Relaxed crystal structures

PbSiTeO6 (P312), relaxed in r2SCAN:
{"group": "P312", "cell": {"a": 4.971, "c": 5.502}, "sites": [["Pb", "1a", 0, 0, 0], ["Si", "1d", "1/3", "2/3", 0.5], ["Te", "1f", "2/3", "1/3", 0.5], ["O", "6l", 0.0188, 0.3928, 0.6889]]}

SiTeO4 (P21/m), relaxed in r2SCAN:
{"group": "P2_1/m", "cell": {"a": 5.264, "b": 6.614, "c": 4.842, "beta": 96.59}, "sites": [["Te", "2e", 0.1918, 0.25, 0.1813], ["Si", "2e", 0.6012, 0.25, 0.7228], ["O", "2e", 0.3142, 0.25, 0.8286], ["O", "2e", 0.5293, 0.25, 0.3831], ["O", "4f", 0.7728, 0.0575, 0.8248]]}

Pb2Si15O32 (P1), relaxed in r2SCAN:
{"group": "P1", "cell": {"a": 10.221, "b": 10.297, "c": 7.275, "alpha": 89.66, "beta": 89.34, "gamma": 90.26}, "sites": [["Pb", "1a", 0.3122, 0.128, 0.198], ["Pb", "1a", 0.1242, 0.2837, 0.8369], ["Si", "1a", 0.6478, 0.1347, 0.013], ["Si", "1a", 0.0982, 0.6274, 0.0248], ["Si", "1a", 0.6168, 0.6332, -0.0076], ["Si", "1a", 0.0993, 0.37, 0.2695], ["Si", "1a", 0.6224, 0.3991, 0.2479], ["Si", "1a", 0.1386, 0.8636, 0.2902], ["Si", "1a", 0.6125, 0.8792, 0.2472], ["Si", "1a", 0.3698, 0.4064, 0.4841], ["Si", "1a", 0.8463, 0.3631, 0.534], ["Si", "1a", 0.3802, 0.875, 0.5454], ["Si", "1a", 0.8697, 0.8684, 0.4887], ["Si", "1a", 0.4183, 0.1519, 0.7341], ["Si", "1a", 0.8768, 0.099, 0.7549], ["Si", "1a", 0.3641, 0.6314, 0.7842], ["Si", "1a", 0.8635, 0.627, 0.7453], ["O", "1a", 0.1988, -0.039, 0.1431], ["O", "1a", 0.5944, 0.0207, 0.1504], ["O", "1a", 0.0854, 0.4855, 0.1197], ["O", "1a", 0.672, 0.523, 0.1295], ["O", "1a", 0.3662, 0.5328, 0.6122], ["O", "1a", 0.8747, 0.4769, 0.6815], ["O", "1a", 0.3886, 1.0246, 0.6118], ["O", "1a", 0.83, 0.9687, 0.6493], ["O", "1a", 0.2233, 0.3891, 0.4056], ["O", "1a", 0.7121, 0.3905, 0.4272], ["O", "1a", 0.2401, 0.8409, 0.46], ["O", "1a", 0.7519, 0.8663, 0.3427], ["O", "1a", 0.3099, 0.1715, 0.8917], ["O", "1a", 0.7958, 0.107, 0.9504], ["O", "1a", 0.2236, 0.6275, 0.8864], ["O", "1a", 0.717, 0.6513, 0.822], ["O", "1a", 0.123, 0.2422, 0.1494], ["O", "1a", 0.6323, 0.2695, 0.1249], ["O", "1a", 0.1107, 0.7253, 0.1924], ["O", "1a", 0.5999, 0.7706, 0.0913], ["O", "1a", 0.4111, 0.2773, 0.597], ["O", "1a", 0.8298, 0.2265, 0.6374], ["O", "1a", 0.4021, 0.7763, 0.7156], ["O", "1a", 0.8882, 0.7233, 0.5731], ["O", "1a", 0.0298, 0.1024, 0.7851], ["O", "1a", 0.5599, 0.1404, 0.8291], ["O", "1a", -0.0311, 0.653, 0.9046], ["O", "1a", 0.4754, 0.5837, 0.9245], ["O", "1a", 0.472, 0.4225, 0.3141], ["O", "1a", 0.9688, 0.3606, 0.3935], ["O", "1a", 0.4949, 0.8579, 0.3932], ["O", "1a", 1.0021, 0.9116, 0.3839]]}

Pb2Si23O47(O2) (P1), relaxed in r2SCAN:
{"group": "P1", "cell": {"a": 10.131, "b": 15.4, "c": 10.17, "alpha": 59.38, "beta": 59.8, "gamma": 88.96}, "sites": [["Pb", "1a", 0.2349, 0.0366, 0.1695], ["Pb", "1a", 0.2648, 0.2836, 0.7915], ["Si", "1a", 0.1586, 0.4247, 0.0048], ["Si", "1a", 0.1297, 0.7733, -0.0249], ["Si", "1a", 0.6578, 0.0903, 0.0042], ["Si", "1a", 0.6397, 0.4251, -0.0106], ["Si", "1a", 0.6069, 0.7508, 0.0317], ["Si", "1a", 0.9954, 0.1881, 0.2662], ["Si", "1a", 1.0437, 0.5352, 0.2037], ["Si", "1a", 0.9765, 0.8339, 0.2467], ["Si", "1a", 0.4765, 0.1731, 0.2589], ["Si", "1a", 0.4893, 0.5006, 0.2457], ["Si", "1a", 0.4813, 0.8387, 0.2712], ["Si", "1a", 0.0929, 0.0664, 0.5373], ["Si", "1a", 0.1045, 0.3955, 0.5152], ["Si", "1a", 0.1077, 0.7319, 0.4903], ["Si", "1a", 0.6341, 0.0943, 0.4829], ["Si", "1a", 0.6773, 0.4395, 0.4354], ["Si", "1a", 0.5899, 0.7472, 0.5377], ["Si", "1a", 0.5881, 0.1921, 0.7076], ["Si", "1a", 0.5279, 0.4985, 0.731], ["Si", "1a", 0.4971, 0.8487, 0.7603], ["Si", "1a", 0.0172, 0.1522, 0.7758], ["Si", "1a", 0.0134, 0.4813, 0.7663], ["Si", "1a", -0.0114, 0.8152, 0.7476], ["O", "1a", 0.0074, 0.957, 0.1925], ["O", "1a", 0.1704, 0.9454, 0.0767], ["O", "1a", 0.0457, 0.3102, 0.2002], ["O", "1a", 0.1285, 0.6562, 0.1124], ["O", "1a", 0.5453, 0.9674, 0.1384], ["O", "1a", 0.5379, 0.3006, 0.1481], ["O", "1a", 0.5196, 0.6234, 0.171], ["O", "1a", 0.585, 0.131, 0.6192], ["O", "1a", 0.5899, 0.4747, 0.5757], ["O", "1a", 0.5392, 0.7727, 0.6895], ["O", "1a", 0.0325, 0.0757, 0.7063], ["O", "1a", 0.0385, 0.4172, 0.6744], ["O", "1a", 0.0234, 0.7699, 0.6258], ["O", "1a", -0.0131, 0.1093, 0.4547], ["O", "1a", 0.0444, 0.4585, 0.3844], ["O", "1a", 0.0231, 0.7496, 0.3856], ["O", "1a", 0.5223, 0.117, 0.4063], ["O", "1a", 0.5753, 0.4458, 0.3512], ["O", "1a", 0.4911, 0.7957, 0.4458], ["O", "1a", 0.4085, 0.1747, 0.863], ["O", "1a", 0.3427, 0.4232, 0.9034], ["O", "1a", 0.314, 0.8503, 0.8361], ["O", "1a", 0.8333, 0.1029, 0.9637], ["O", "1a", 0.8244, 0.4461, 0.924], ["O", "1a", 0.7965, 0.7796, 0.8874], ["O", "1a", 0.1254, 0.1755, 0.1071], ["O", "1a", 0.1441, 0.5132, 0.0463], ["O", "1a", 0.0051, 0.8103, 0.0965], ["O", "1a", 0.5571, 0.1443, 0.1086], ["O", "1a", 0.5601, 0.4921, 0.0726], ["O", "1a", 0.5862, 0.7931, 0.1547], ["O", "1a", 0.6787, 0.3189, 0.5441], ["O", "1a", 0.5311, 0.6193, 0.6473], ["O", "1a", 0.6149, 0.9693, 0.5907], ["O", "1a", 0.0364, 0.2706, 0.6138], ["O", "1a", 0.0898, 0.6074, 0.6084], ["O", "1a", 0.0673, 0.9433, 0.6089], ["O", "1a", 0.149, 0.159, 0.8121], ["O", "1a", 0.1061, 0.4473, 0.8669], ["O", "1a", 0.0711, 0.7665, 0.8581], ["O", "1a", 0.6819, 0.1461, 0.8059], ["O", "1a", 0.6391, 0.4675, 0.8084], ["O", "1a", 0.5233, 0.806, 0.9244], ["O", "1a", 0.2826, 0.1325, 0.3684], ["O", "1a", 0.2994, 0.4354, 0.3941], ["O", "1a", 0.2965, 0.8025, 0.3418], ["O", "1a", 0.8196, 0.1607, 0.3081], ["O", "1a", 0.859, 0.5178, 0.267], ["O", "1a", 0.7782, 0.7938, 0.3832]]}

Te20O41 (P1), relaxed in B3LYP:
{"group": "P1", "cell": {"a": 11.246, "b": 10.484, "c": 10.585, "alpha": 104.47, "beta": 94.64, "gamma": 64.24}, "sites": [["Te", "1a", 0.3737, 0.1074, 0.869], ["Te", "1a", 0.565, 0.1127, 0.2701], ["Te", "1a", 0.759, 0.1299, 0.6622], ["Te", "1a", 0.973, 0.0993, 0.0737], ["Te", "1a", 0.1671, 0.1035, 0.4725], ["Te", "1a", 0.3996, 0.8927, 0.1026], ["Te", "1a", 0.6001, 0.8987, 0.5009], ["Te", "1a", 0.818, 0.8725, 0.9238], ["Te", "1a", 1.0003, 0.8844, 0.3061], ["Te", "1a", 0.2047, 0.8922, 0.7082], ["Te", "1a", 0.871, 0.6004, 0.2652], ["Te", "1a", 0.0723, 0.6023, 0.6719], ["Te", "1a", 0.2762, 0.6039, 0.0638], ["Te", "1a", 0.4782, 0.6083, 0.4649], ["Te", "1a", 0.6731, 0.5956, 0.873], ["Te", "1a", 0.0135, 0.3817, 0.9469], ["Te", "1a", 0.2064, 0.3918, 0.3468], ["Te", "1a", 0.4078, 0.3993, 0.7403], ["Te", "1a", 0.6136, 0.3941, 0.1429], ["Te", "1a", 0.8163, 0.3987, 0.5461], ["O", "1a", 0.2277, 0.2643, 0.9609], ["O", "1a", 0.4204, 0.2695, 0.3639], ["O", "1a", 0.6194, 0.3056, 0.7402], ["O", "1a", 0.8252, 0.2583, 0.1589], ["O", "1a", 0.0267, 0.2651, 0.5673], ["O", "1a", 0.5575, 0.7265, 0.0525], ["O", "1a", 0.7583, 0.7373, 0.4404], ["O", "1a", 0.9734, 0.7084, 0.8707], ["O", "1a", 0.1611, 0.7275, 0.2479], ["O", "1a", 0.3617, 0.7304, 0.6449], ["O", "1a", 0.8923, 0.7537, 0.2279], ["O", "1a", 0.0928, 0.7613, 0.6502], ["O", "1a", 0.2823, 0.7693, 0.0361], ["O", "1a", 0.4869, 0.7725, 0.4381], ["O", "1a", 0.7777, 0.8963, 0.7451], ["O", "1a", 0.9899, 0.2143, 0.9369], ["O", "1a", 0.1766, 0.2293, 0.3382], ["O", "1a", 0.3909, 0.2298, 0.7379], ["O", "1a", 0.5728, 0.2399, 0.141], ["O", "1a", 0.7817, 0.236, 0.5243], ["O", "1a", 0.4861, 0.0384, 0.1229], ["O", "1a", 0.6881, 0.0435, 0.5147], ["O", "1a", 0.9009, 0.0157, 0.9261], ["O", "1a", 0.0809, 0.0355, 0.3291], ["O", "1a", 0.2914, 0.0365, 0.7226], ["O", "1a", 0.3439, -0.0486, 0.9441], ["O", "1a", 0.6982, 0.7541, 0.8588], ["O", "1a", 0.5323, 0.9625, 0.3474], ["O", "1a", 0.6751, 1.0466, 0.769], ["O", "1a", 0.9356, 0.9518, 0.1527], ["O", "1a", 0.135, 0.9568, 0.5542], ["O", "1a", 0.8089, 0.5167, 0.9881], ["O", "1a", 1.0063, 0.5378, 0.3859], ["O", "1a", 0.2079, 0.5282, 0.7873], ["O", "1a", 0.4154, 0.545, 0.1814], ["O", "1a", 0.617, 0.5475, 0.582], ["O", "1a", 0.0251, 0.4455, 0.129], ["O", "1a", 0.2172, 0.4562, 0.53], ["O", "1a", 0.4259, 0.4653, 0.9223], ["O", "1a", 0.6296, 0.4655, 0.3233], ["O", "1a", 0.8247, 0.453, 0.7292]]}

Te20O41 (P1), relaxed in r2SCAN:
{"group": "P1", "cell": {"a": 10.768, "b": 10.142, "c": 10.178, "alpha": 104.19, "beta": 94.31, "gamma": 64.54}, "sites": [["Te", "1a", 0.374, 0.107, 0.869], ["Te", "1a", 0.5676, 0.1126, 0.2683], ["Te", "1a", 0.7631, 0.1323, 0.6617], ["Te", "1a", 0.9754, 0.1023, 0.0708], ["Te", "1a", 0.1679, 0.1072, 0.4712], ["Te", "1a", 0.3816, 0.8992, 0.1124], ["Te", "1a", 0.5846, 0.9041, 0.5101], ["Te", "1a", 0.8013, 0.8817, 0.9297], ["Te", "1a", -0.0168, 0.8936, 0.3137], ["Te", "1a", 0.1844, 0.9005, 0.716], ["Te", "1a", 0.852, 0.6027, 0.2597], ["Te", "1a", 0.0531, 0.6031, 0.6653], ["Te", "1a", 0.2553, 0.6037, 0.0602], ["Te", "1a", 0.4547, 0.6113, 0.4623], ["Te", "1a", 0.6516, 0.6016, 0.8687], ["Te", "1a", 0.0076, 0.392, 0.9345], ["Te", "1a", 0.2024, 0.399, 0.3343], ["Te", "1a", 0.4019, 0.4053, 0.7296], ["Te", "1a", 0.6066, 0.4006, 0.1335], ["Te", "1a", 0.8067, 0.409, 0.5349], ["O", "1a", 0.2272, 0.2742, 0.9664], ["O", "1a", 0.4225, 0.2791, 0.3686], ["O", "1a", 0.6205, 0.315, 0.7444], ["O", "1a", 0.8243, 0.2684, 0.1627], ["O", "1a", 0.0243, 0.2777, 0.5689], ["O", "1a", 0.545, 0.7258, 0.0638], ["O", "1a", 0.7459, 0.7325, 0.449], ["O", "1a", 0.9593, 0.7066, 0.8773], ["O", "1a", 0.1485, 0.7267, 0.2577], ["O", "1a", 0.3488, 0.732, 0.6554], ["O", "1a", 0.8645, 0.7681, 0.2235], ["O", "1a", 0.0689, 0.7702, 0.6401], ["O", "1a", 0.2588, 0.7763, 0.031], ["O", "1a", 0.4609, 0.7826, 0.4335], ["O", "1a", 0.768, 0.8987, 0.7407], ["O", "1a", 0.982, 0.2188, 0.9219], ["O", "1a", 0.173, 0.229, 0.3217], ["O", "1a", 0.3851, 0.2286, 0.7216], ["O", "1a", 0.5694, 0.2358, 0.1246], ["O", "1a", 0.7765, 0.2361, 0.5109], ["O", "1a", 0.4754, 0.042, 0.1207], ["O", "1a", 0.6846, 0.0416, 0.5129], ["O", "1a", 0.8966, 0.0175, 0.9195], ["O", "1a", 0.0734, 0.0398, 0.3242], ["O", "1a", 0.2783, 0.0428, 0.7208], ["O", "1a", 0.3281, 0.9571, 0.9447], ["O", "1a", 0.6663, 0.7721, 0.8545], ["O", "1a", 0.5198, 0.968, 0.3481], ["O", "1a", 0.6663, 0.0577, 0.773], ["O", "1a", 0.9255, 0.9566, 0.1489], ["O", "1a", 0.1199, 0.9642, 0.5521], ["O", "1a", 0.799, 0.5267, 0.986], ["O", "1a", -0.0028, 0.5437, 0.3834], ["O", "1a", 0.1968, 0.5332, 0.7855], ["O", "1a", 0.4018, 0.5462, 0.1822], ["O", "1a", 0.602, 0.5519, 0.5826], ["O", "1a", 0.0176, 0.4555, 0.1251], ["O", "1a", 0.2103, 0.46, 0.5265], ["O", "1a", 0.4168, 0.4673, 0.9211], ["O", "1a", 0.6188, 0.4687, 0.3234], ["O", "1a", 0.8149, 0.4636, 0.7261]]}
